Relaxed point defects in Ba2W2N5 (P21/c)

Each is one defect in a periodic cell, named by the atoms that it adds and removes. Nearby atoms may have rearranged, and its site needn't be the most stable one. Unless it was free, the lattice is the bulk crystal's, which may come from another functional.

One W vacancy (Ba12N30W11), relaxed in r2SCAN:
53
Lattice="1.3589 -5.9487 7.2522 7.8951 5.9487 0.8088 -6.5362 5.9487 6.4435" pbc="T T T"
Ba 1.095 1.787 1.578
N 3.904 1.652 1.743
Ba 3.529 4.802 2.079
W 7.172 4.932 2.141
N 0.721 -1.322 2.328
W 5.376 2.026 2.677
N 6.045 6.147 3.048
N -2.86 3.08 3.473
N 1.063 2.197 4.193
N 4.935 3.051 4.173
W -4.069 3.822 4.715
N 3.071 5.469 4.828
N 3.044 -0.272 5.116
W 2.075 1.409 5.482
W 4.133 4.068 5.56
W 1.879 6.732 5.566
Ba 0.417 -1.769 5.789
Ba -1.424 1.821 5.802
N -3.059 4.471 6.023
W 3.767 -1.78 6.136
N 2.644 8.384 6.127
Ba 5.887 1.231 6.361
N 3.195 2.706 6.458
N 5.45 4.685 6.597
N 5.445 -1.382 6.694
N 0.868 0.859 6.673
N 1.081 5.953 7.058
N 2.824 -1.607 7.734
N -0.23 -3.043 8.138
N -0.11 9.188 8.081
N -2.822 1.685 8.234
N -0.316 3.415 8.307
W 0.601 5.008 8.609
Ba 2.192 1.864 8.88
Ba -3.076 4.95 8.913
N 5.045 1.597 9.08
Ba 2.447 7.878 9.126
Ba 5.026 4.934 9.298
W -1.451 2.164 9.356
N 2.086 4.571 9.504
N -0.357 6.338 9.63
N -0.655 0.625 9.916
W 6.582 1.898 9.981
Ba 0.876 -1.39 10.148
N -2.019 3.149 10.799
N -3.695 -0.731 11.145
N 1.928 1.193 11.667
N 2.015 7.473 11.85
W -4.561 0.792 12.005
Ba 1.492 3.939 12.219
N -3.487 2.126 12.643
Ba -0.84 1.082 12.652
N 2.484 5.859 14.28
